Relaxed structures: I4/mmm ZrAl3(001) on P63/mmc Ti(0001)

7 cells of ZrAl3(001) on 15 of Ti(0001), with [2-10] along [1-210]; the film is strained by +1.9% and −2.0% in the plane and +0.1% along its normal. The learned potential PET-MAD placed the film on the substrate, for up to three pairs of terminations. DFT then relaxed up to 6 Å on each side of the interface, with the rest of the substrate held and the rest of the film rigid, and the same atoms of each slab alone.

The interface (84 Al, 75 Ti and 28 Zr atoms), relaxed in r2SCAN+rVV10:
187
Lattice="-4.395 -7.6124 0 10.255 -7.6124 0 0 0 40.32" pbc="T T F"
Ti 2.921 -11.84 7.096
Ti 5.851 -11.84 7.096
Ti -1.474 -9.303 7.096
Ti 1.456 -9.303 7.096
Ti 4.386 -9.303 7.096
Ti 7.316 -9.303 7.096
Ti -2.939 -6.765 7.096
Ti -0.009 -6.765 7.096
Ti 2.921 -6.765 7.096
Ti 5.851 -6.765 7.096
Ti 8.781 -6.765 7.096
Ti -1.474 -4.228 7.096
Ti 1.456 -4.228 7.096
Ti 4.386 -4.228 7.096
Ti -0.009 -1.69 7.096
Ti 5.86 -13.534 9.267
Ti 1.465 -10.997 9.267
Ti 4.395 -10.997 9.267
Ti 7.325 -10.997 9.267
Ti -2.93 -8.459 9.267
Ti 0 -8.459 9.267
Ti 2.93 -8.459 9.267
Ti 5.86 -8.459 9.267
Ti 8.79 -8.459 9.267
Ti -1.465 -5.922 9.267
Ti 1.465 -5.922 9.267
Ti 4.395 -5.922 9.267
Ti 7.325 -5.922 9.267
Ti 0 -3.384 9.267
Ti 2.93 -3.384 9.267
Ti 2.93 -11.842 11.627
Ti 5.86 -11.841 11.627
Ti -1.465 -9.304 11.627
Ti 1.465 -9.304 11.627
Ti 4.395 -9.304 11.627
Ti 7.325 -9.304 11.627
Ti -2.93 -6.767 11.627
Ti 0 -6.766 11.627
Ti 2.93 -6.767 11.627
Ti 5.86 -6.766 11.627
Ti 8.79 -6.766 11.627
Ti -1.465 -4.229 11.627
Ti 1.465 -4.229 11.627
Ti 4.395 -4.229 11.627
Ti 0 -1.692 11.627
Ti 1.537 -10.93 13.586
Ti 7.366 -10.989 13.889
Ti 4.567 -10.925 13.943
Ti -0.01 -8.707 13.934
Ti 3.05 -8.433 13.902
Ti 4.311 -5.926 13.891
Ti -0.023 -3.581 13.896
Ti 2.752 -3.562 13.923
Ti 5.866 -13.499 13.988
Ti -2.887 -8.561 13.999
Ti 8.891 -8.495 13.991
Ti 6.07 -8.272 13.985
Ti 1.248 -6.211 14.02
Ti -1.575 -6.034 14.009
Ti 7.253 -5.74 13.951
Ti 0.303 -11.071 15.826
Ti 2.616 -11.129 15.887
Ti 7.251 -12.349 16.243
Ti 4.682 -9.01 16.19
Ti -1.041 -7.767 16.22
Ti 8.37 -6.783 16.167
Ti 2.633 -5.57 16.18
Ti 0.058 -2.188 16.208
Ti 7.514 -9.438 16.331
Ti 1.794 -8.329 16.316
Ti 5.515 -6.287 16.321
Ti -0.192 -5.109 16.343
Ti 4.695 -11.818 16.626
Ti -3.658 -7.278 16.633
Ti 2.617 -2.747 16.604
Al 3.656 -7.285 18.243
Al 2.7 -12.748 18.279
Al 3.181 -10.003 18.294
Al 0.232 -9.457 18.27
Al 6.466 -7.848 18.321
Al 0.855 -6.73 18.317
Al 4.152 -4.573 18.27
Al -1.464 -3.472 18.311
Al 6.062 -10.541 18.415
Al 9.242 -8.381 18.381
Al -1.918 -6.177 18.39
Al 1.273 -4.03 18.411
Al 5.55 -13.322 18.497
Al -2.612 -8.859 18.492
Al 1.465 -11.095 20.39
Al 4.811 -8.904 20.426
Al 2.517 -5.671 20.423
Al 7.148 -12.176 20.5
Zr 4.307 -11.639 20.509
Zr 1.983 -8.388 20.479
Al -0.831 -7.831 20.478
Al 8.158 -6.743 20.485
Zr 5.344 -6.187 20.478
Zr 3.02 -2.938 20.504
Al 0.184 -2.397 20.497
Zr 7.629 -9.451 20.555
Zr -3.662 -7.287 20.584
Zr -0.299 -5.12 20.555
Al 5.436 -13.262 22.601
Al 2.612 -12.716 22.573
Al 5.957 -10.541 22.59
Al 3.139 -10.006 22.567
Al 0.321 -9.473 22.571
Al -2.5 -8.925 22.599
Al 9.302 -8.37 22.608
Al 6.474 -7.819 22.585
Al 3.664 -7.288 22.566
Al 0.854 -6.757 22.584
Al -1.972 -6.206 22.607
Al 4.189 -4.571 22.565
Al 1.373 -4.034 22.589
Al -1.463 -3.482 22.6
Zr 4.293 -11.638 24.616
Zr 7.641 -9.463 24.616
Zr 1.99 -8.375 24.616
Zr -3.66 -7.288 24.616
Zr 5.339 -6.2 24.616
Zr -0.312 -5.113 24.616
Zr 3.037 -2.938 24.616
Al 7.118 -12.181 24.728
Al 1.467 -11.094 24.728
Al 4.816 -8.919 24.728
Al -0.835 -7.832 24.728
Al 8.164 -6.744 24.728
Al 2.514 -5.657 24.728
Al 0.211 -2.394 24.728
Al 5.444 -13.269 26.872
Al 2.618 -12.725 26.872
Al 5.967 -10.55 26.872
Al 3.141 -10.007 26.872
Al 0.316 -9.463 26.872
Al -2.509 -8.919 26.872
Al 9.315 -8.375 26.872
Al 6.49 -7.832 26.872
Al 3.665 -7.288 26.872
Al 0.839 -6.744 26.872
Al -1.986 -6.2 26.872
Al 4.188 -4.569 26.872
Al 1.363 -4.025 26.872
Al -1.463 -3.482 26.872
Al 4.293 -11.638 28.965
Al 7.642 -9.463 28.965
Al 1.991 -8.376 28.965
Al -3.66 -7.288 28.965
Al 5.34 -6.201 28.965
Al -0.311 -5.113 28.965
Al 3.038 -2.938 28.965
Zr 7.119 -12.182 29.131
Zr 1.469 -11.095 29.131
Zr 4.817 -8.92 29.131
Zr -0.834 -7.832 29.131
Zr 8.166 -6.745 29.131
Zr 2.515 -5.657 29.131
Zr 0.213 -2.395 29.131
Al 5.441 -13.267 31.148
Al 2.616 -12.722 31.148
Al 5.965 -10.547 31.148
Al 3.139 -10.004 31.148
Al 0.314 -9.46 31.148
Al -2.512 -8.917 31.148
Al 9.314 -8.372 31.148
Al 6.488 -7.83 31.148
Al 3.663 -7.285 31.148
Al 0.837 -6.742 31.148
Al -1.988 -6.197 31.148
Al 4.186 -4.567 31.148
Al 1.361 -4.022 31.148
Al -1.465 -3.479 31.148
Zr 7.113 -12.18 33.102
Zr 1.463 -11.093 33.102
Zr 4.811 -8.918 33.102
Zr -0.84 -7.83 33.102
Zr 8.16 -6.743 33.102
Zr 2.509 -5.655 33.102
Zr 0.207 -2.393 33.102
Al 4.286 -11.633 33.271
Al 7.635 -9.458 33.271
Al 1.984 -8.371 33.271
Al -3.667 -7.283 33.271
Al 5.333 -6.196 33.271
Al -0.318 -5.108 33.271
Al 3.03 -2.933 33.271

The strained slab of I4/mmm ZrAl3(001) alone (84 Al and 28 Zr atoms), relaxed in r2SCAN+rVV10:
112
Lattice="-4.395 -7.6124 0 10.255 -7.6124 0 0 0 28" pbc="T T F"
Al 5.447 -13.278 6.558
Al 2.621 -12.735 6.56
Al 5.97 -10.56 6.56
Al 3.145 -10.016 6.558
Al 0.319 -9.472 6.56
Al -2.506 -8.928 6.558
Al 9.318 -8.385 6.56
Al 6.493 -7.841 6.558
Al 3.668 -7.297 6.56
Al 0.843 -6.753 6.558
Al -1.983 -6.21 6.56
Al 4.191 -4.579 6.558
Al 1.365 -4.035 6.56
Al -1.46 -3.491 6.558
Al 7.122 -12.191 8.639
Al 1.471 -11.104 8.639
Al 4.819 -8.928 8.639
Al -0.831 -7.841 8.639
Al 8.168 -6.754 8.639
Al 2.517 -5.666 8.639
Al 0.215 -2.404 8.639
Zr 4.296 -11.647 8.714
Zr 7.645 -9.472 8.714
Zr 1.994 -8.385 8.714
Zr -3.657 -7.297 8.714
Zr 5.343 -6.21 8.714
Zr -0.308 -5.122 8.714
Zr 3.041 -2.948 8.714
Al 5.448 -13.278 10.775
Al 2.623 -12.734 10.775
Al 5.971 -10.559 10.775
Al 3.146 -10.016 10.775
Al 0.321 -9.472 10.775
Al -2.505 -8.928 10.775
Al 9.32 -8.384 10.775
Al 6.495 -7.841 10.775
Al 3.669 -7.297 10.775
Al 0.844 -6.753 10.775
Al -1.981 -6.209 10.775
Al 4.192 -4.579 10.775
Al 1.367 -4.035 10.775
Al -1.458 -3.491 10.775
Zr 4.298 -11.646 12.801
Zr 7.647 -9.472 12.801
Zr 1.996 -8.384 12.801
Zr -3.655 -7.297 12.801
Zr 5.345 -6.209 12.801
Zr -0.306 -5.122 12.801
Zr 3.043 -2.947 12.801
Al 7.124 -12.19 12.913
Al 1.473 -11.103 12.913
Al 4.821 -8.928 12.913
Al -0.829 -7.84 12.913
Al 8.17 -6.753 12.913
Al 2.519 -5.665 12.913
Al 0.217 -2.403 12.913
Al 5.449 -13.278 15.057
Al 2.624 -12.734 15.057
Al 5.973 -10.559 15.057
Al 3.147 -10.015 15.057
Al 0.322 -9.472 15.057
Al -2.504 -8.928 15.057
Al 9.321 -8.384 15.057
Al 6.496 -7.84 15.057
Al 3.67 -7.297 15.057
Al 0.845 -6.753 15.057
Al -1.98 -6.209 15.057
Al 4.194 -4.578 15.057
Al 1.368 -4.034 15.057
Al -1.457 -3.49 15.057
Al 4.299 -11.647 17.15
Al 7.647 -9.472 17.15
Al 1.997 -8.384 17.15
Al -3.654 -7.297 17.15
Al 5.345 -6.209 17.15
Al -0.305 -5.122 17.15
Al 3.043 -2.947 17.15
Zr 7.125 -12.191 17.316
Zr 1.474 -11.103 17.316
Zr 4.823 -8.928 17.316
Zr -0.828 -7.841 17.316
Zr 8.171 -6.753 17.316
Zr 2.521 -5.666 17.316
Zr 0.219 -2.403 17.316
Al 5.447 -13.276 19.333
Al 2.622 -12.731 19.333
Al 5.971 -10.556 19.333
Al 3.145 -10.013 19.333
Al 0.32 -9.468 19.333
Al -2.506 -8.926 19.333
Al 9.319 -8.381 19.333
Al 6.493 -7.838 19.333
Al 3.669 -7.293 19.333
Al 0.843 -6.751 19.333
Al -1.982 -6.206 19.333
Al 4.191 -4.576 19.333
Al 1.367 -4.031 19.333
Al -1.459 -3.488 19.333
Zr 7.119 -12.189 21.287
Zr 1.468 -11.101 21.287
Zr 4.817 -8.927 21.287
Zr -0.834 -7.839 21.287
Zr 8.165 -6.752 21.287
Zr 2.515 -5.664 21.287
Zr 0.212 -2.402 21.287
Al 4.292 -11.642 21.456
Al 7.64 -9.467 21.456
Al 1.99 -8.379 21.456
Al -3.661 -7.292 21.456
Al 5.338 -6.204 21.456
Al -0.312 -5.117 21.456
Al 3.036 -2.942 21.456

The interface (84 Al, 75 Ti and 28 Zr atoms), relaxed in r2SCAN+rVV10:
187
Lattice="-4.395 -7.6124 0 10.255 -7.6124 0 0 0 40.32" pbc="T T F"
Ti 2.921 -11.84 6.962
Ti 5.851 -11.84 6.962
Ti -1.474 -9.303 6.962
Ti 1.456 -9.303 6.962
Ti 4.386 -9.303 6.962
Ti 7.316 -9.303 6.962
Ti -2.939 -6.765 6.962
Ti -0.009 -6.765 6.962
Ti 2.921 -6.765 6.962
Ti 5.851 -6.765 6.962
Ti 8.781 -6.765 6.962
Ti -1.474 -4.228 6.962
Ti 1.456 -4.228 6.962
Ti 4.386 -4.228 6.962
Ti -0.009 -1.69 6.962
Ti 5.86 -13.534 9.133
Ti 1.465 -10.997 9.133
Ti 4.395 -10.997 9.133
Ti 7.325 -10.997 9.133
Ti -2.93 -8.459 9.133
Ti 0 -8.459 9.133
Ti 2.93 -8.459 9.133
Ti 5.86 -8.459 9.133
Ti 8.79 -8.459 9.133
Ti -1.465 -5.922 9.133
Ti 1.465 -5.922 9.133
Ti 4.395 -5.922 9.133
Ti 7.325 -5.922 9.133
Ti 0 -3.384 9.133
Ti 2.93 -3.384 9.133
Ti 2.93 -11.842 11.492
Ti 5.86 -11.841 11.492
Ti -1.465 -9.304 11.492
Ti 1.465 -9.304 11.492
Ti 4.395 -9.304 11.492
Ti 7.325 -9.304 11.492
Ti -2.93 -6.767 11.492
Ti 0 -6.766 11.492
Ti 2.93 -6.767 11.492
Ti 5.86 -6.766 11.492
Ti 8.79 -6.766 11.492
Ti -1.465 -4.229 11.492
Ti 1.465 -4.229 11.492
Ti 4.395 -4.229 11.492
Ti 0 -1.692 11.492
Ti 1.437 -11.107 13.715
Ti -0.137 -8.496 13.717
Ti 3.02 -8.405 13.715
Ti 4.342 -10.914 13.81
Ti 7.319 -10.928 13.815
Ti -2.952 -8.493 13.779
Ti 5.927 -8.397 13.799
Ti 1.454 -6.033 13.807
Ti -1.432 -5.946 13.849
Ti 4.449 -5.92 13.78
Ti 2.857 -3.457 13.846
Ti -0.059 -3.441 13.832
Ti 5.955 -13.483 13.871
Ti 8.811 -8.382 13.852
Ti 7.459 -5.852 13.89
Ti 1.475 -9.289 15.638
Ti 7.374 -9.173 16.049
Ti 4.485 -9.102 16.024
Ti 3.034 -6.714 16.028
Ti 4.349 -4.208 16.05
Ti -0.006 -1.842 16.01
Ti 5.702 -11.635 16.109
Ti 2.858 -11.546 16.139
Ti -1.51 -9.428 16.052
Ti -2.83 -6.985 16.125
Ti 0.094 -7.04 16.097
Ti 6.029 -6.563 16.089
Ti 1.211 -4.486 16.103
Ti 8.989 -6.699 16.192
Ti -1.714 -4.319 16.151
Al 6.517 -13.149 18.326
Zr 1.392 -9.355 18.421
Al -0.336 -3.361 18.444
Al 4.224 -9.994 18.549
Al 7.559 -7.728 18.483
Al 1.853 -6.575 18.48
Al 5.359 -4.511 18.523
Zr 3.738 -12.682 18.633
Zr 7.076 -10.455 18.588
Al -1.419 -8.72 18.614
Zr 4.703 -7.225 18.581
Zr -0.939 -6.03 18.595
Zr 2.531 -3.856 18.566
Zr 0.149 -0.623 18.599
Al 4.859 -14.254 20.627
Al 5.402 -11.551 20.615
Al 2.553 -10.996 20.582
Al -0.24 -10.431 20.59
Al 8.736 -9.354 20.609
Al 5.899 -8.822 20.61
Al 3.052 -8.271 20.573
Al 0.275 -7.692 20.577
Al -2.583 -7.144 20.622
Al 6.411 -6.109 20.611
Al 3.598 -5.548 20.599
Al 0.798 -4.978 20.588
Al -2.036 -4.448 20.614
Al 1.306 -2.271 20.609
Zr 3.71 -12.619 22.649
Zr 7.058 -10.442 22.644
Zr 1.41 -9.349 22.632
Zr 4.743 -7.183 22.639
Zr -0.892 -6.081 22.647
Zr 2.465 -3.906 22.641
Zr 0.155 -0.649 22.648
Al 6.537 -13.157 22.802
Al 4.226 -9.901 22.769
Al -1.409 -8.799 22.766
Al 7.578 -7.723 22.789
Al 1.929 -6.626 22.756
Al 5.282 -4.46 22.766
Al -0.364 -3.366 22.78
Al 4.862 -14.244 24.895
Al 5.385 -11.525 24.895
Al 2.559 -10.981 24.895
Al -0.266 -10.438 24.895
Al 8.733 -9.35 24.895
Al 5.908 -8.806 24.895
Al 3.083 -8.263 24.895
Al 0.257 -7.719 24.895
Al -2.568 -7.175 24.895
Al 6.431 -6.088 24.895
Al 3.606 -5.544 24.895
Al 0.781 -5 24.895
Al -2.045 -4.457 24.895
Al 1.304 -2.282 24.895
Al 3.711 -12.613 27.04
Al 7.059 -10.438 27.04
Al 1.408 -9.35 27.04
Al 4.757 -7.175 27.04
Al -0.894 -6.088 27.04
Al 2.455 -3.913 27.04
Al 0.153 -0.65 27.04
Zr 6.536 -13.156 27.152
Zr 4.234 -9.894 27.152
Zr -1.417 -8.806 27.152
Zr 7.582 -7.719 27.152
Zr 1.932 -6.631 27.152
Zr 5.28 -4.457 27.152
Zr -0.371 -3.369 27.152
Al 4.859 -14.245 29.172
Al 5.38 -11.527 29.172
Al 2.557 -10.982 29.172
Al -0.271 -10.44 29.172
Al 8.728 -9.352 29.172
Al 5.905 -8.807 29.172
Al 3.078 -8.265 29.172
Al 0.254 -7.72 29.172
Al -2.573 -7.177 29.172
Al 6.426 -6.09 29.172
Al 3.603 -5.545 29.172
Al 0.775 -5.002 29.172
Al -2.048 -4.457 29.172
Al 1.301 -2.282 29.172
Zr 6.532 -13.157 31.206
Zr 4.23 -9.895 31.206
Zr -1.42 -8.807 31.206
Zr 7.579 -7.72 31.206
Zr 1.928 -6.632 31.206
Zr 5.277 -4.457 31.206
Zr -0.374 -3.37 31.206
Al 3.706 -12.614 31.304
Al 7.054 -10.439 31.304
Al 1.403 -9.351 31.304
Al 4.752 -7.176 31.304
Al -0.899 -6.089 31.304
Al 2.45 -3.914 31.304
Al 0.148 -0.651 31.304
Al 4.859 -14.245 33.407
Al 5.379 -11.524 33.409
Al 2.557 -10.983 33.407
Al -0.272 -10.437 33.409
Al 8.728 -9.35 33.409
Al 5.905 -8.808 33.407
Al 3.077 -8.262 33.409
Al 0.254 -7.72 33.407
Al -2.574 -7.175 33.409
Al 6.426 -6.087 33.409
Al 3.603 -5.545 33.407
Al 0.775 -5 33.409
Al -2.048 -4.458 33.407
Al 1.301 -2.283 33.407

The strained slab of I4/mmm ZrAl3(001) alone (84 Al and 28 Zr atoms), relaxed in r2SCAN+rVV10:
112
Lattice="-4.395 -7.6124 0 10.255 -7.6124 0 0 0 28" pbc="T T F"
Al 6.55 -13.144 6.505
Al 4.248 -9.882 6.504
Al -1.403 -8.794 6.505
Al 7.597 -7.707 6.504
Al 1.946 -6.619 6.504
Al 5.294 -4.444 6.505
Al -0.357 -3.357 6.504
Zr 3.725 -12.6 6.687
Zr 7.073 -10.425 6.687
Zr 1.423 -9.338 6.687
Zr 4.771 -7.163 6.687
Zr -0.88 -6.075 6.687
Zr 2.469 -3.9 6.687
Zr 0.167 -0.638 6.687
Al 4.875 -14.232 8.643
Al 5.399 -11.513 8.646
Al 2.573 -10.969 8.643
Al -0.252 -10.425 8.646
Al 8.747 -9.338 8.646
Al 5.922 -8.794 8.643
Al 3.097 -8.25 8.646
Al 0.271 -7.707 8.643
Al -2.554 -7.163 8.646
Al 6.445 -6.075 8.646
Al 3.62 -5.532 8.643
Al 0.794 -4.987 8.646
Al -2.031 -4.444 8.643
Al 1.318 -2.269 8.643
Zr 3.724 -12.6 10.682
Zr 7.072 -10.425 10.682
Zr 1.421 -9.338 10.682
Zr 4.77 -7.163 10.682
Zr -0.881 -6.075 10.682
Zr 2.468 -3.9 10.682
Zr 0.166 -0.638 10.682
Al 6.549 -13.144 10.813
Al 4.247 -9.881 10.813
Al -1.404 -8.794 10.813
Al 7.596 -7.706 10.813
Al 1.945 -6.619 10.813
Al 5.294 -4.444 10.813
Al -0.357 -3.357 10.813
Al 4.876 -14.232 12.943
Al 5.399 -11.513 12.943
Al 2.574 -10.97 12.943
Al -0.252 -10.426 12.943
Al 8.748 -9.338 12.943
Al 5.922 -8.795 12.943
Al 3.097 -8.251 12.943
Al 0.272 -7.707 12.943
Al -2.554 -7.163 12.943
Al 6.446 -6.076 12.943
Al 3.62 -5.532 12.943
Al 0.795 -4.988 12.943
Al -2.031 -4.445 12.943
Al 1.318 -2.27 12.943
Al 3.725 -12.601 15.088
Al 7.073 -10.426 15.088
Al 1.423 -9.338 15.088
Al 4.771 -7.163 15.088
Al -0.88 -6.076 15.088
Al 2.469 -3.901 15.088
Al 0.167 -0.638 15.088
Zr 6.55 -13.145 15.2
Zr 4.248 -9.882 15.2
Zr -1.403 -8.795 15.2
Zr 7.597 -7.707 15.2
Zr 1.946 -6.62 15.2
Zr 5.294 -4.445 15.2
Zr -0.356 -3.357 15.2
Al 4.873 -14.233 17.22
Al 5.394 -11.515 17.22
Al 2.571 -10.97 17.22
Al -0.257 -10.428 17.22
Al 8.743 -9.34 17.22
Al 5.92 -8.795 17.22
Al 3.092 -8.253 17.22
Al 0.269 -7.708 17.22
Al -2.559 -7.165 17.22
Al 6.44 -6.078 17.22
Al 3.617 -5.533 17.22
Al 0.79 -4.99 17.22
Al -2.033 -4.445 17.22
Al 1.315 -2.27 17.22
Zr 6.547 -13.145 19.254
Zr 4.245 -9.883 19.254
Zr -1.406 -8.795 19.254
Zr 7.593 -7.708 19.254
Zr 1.943 -6.62 19.254
Zr 5.291 -4.446 19.254
Zr -0.36 -3.358 19.254
Al 3.72 -12.602 19.353
Al 7.069 -10.427 19.353
Al 1.418 -9.339 19.353
Al 4.766 -7.164 19.353
Al -0.884 -6.077 19.353
Al 2.464 -3.902 19.353
Al 0.162 -0.64 19.353
Al 4.873 -14.233 21.456
Al 5.393 -11.512 21.457
Al 2.571 -10.971 21.456
Al -0.257 -10.425 21.457
Al 8.742 -9.338 21.457
Al 5.919 -8.796 21.456
Al 3.091 -8.25 21.457
Al 0.269 -7.708 21.456
Al -2.559 -7.163 21.457
Al 6.44 -6.075 21.457
Al 3.617 -5.533 21.456
Al 0.789 -4.988 21.457
Al -2.033 -4.446 21.456
Al 1.315 -2.271 21.456
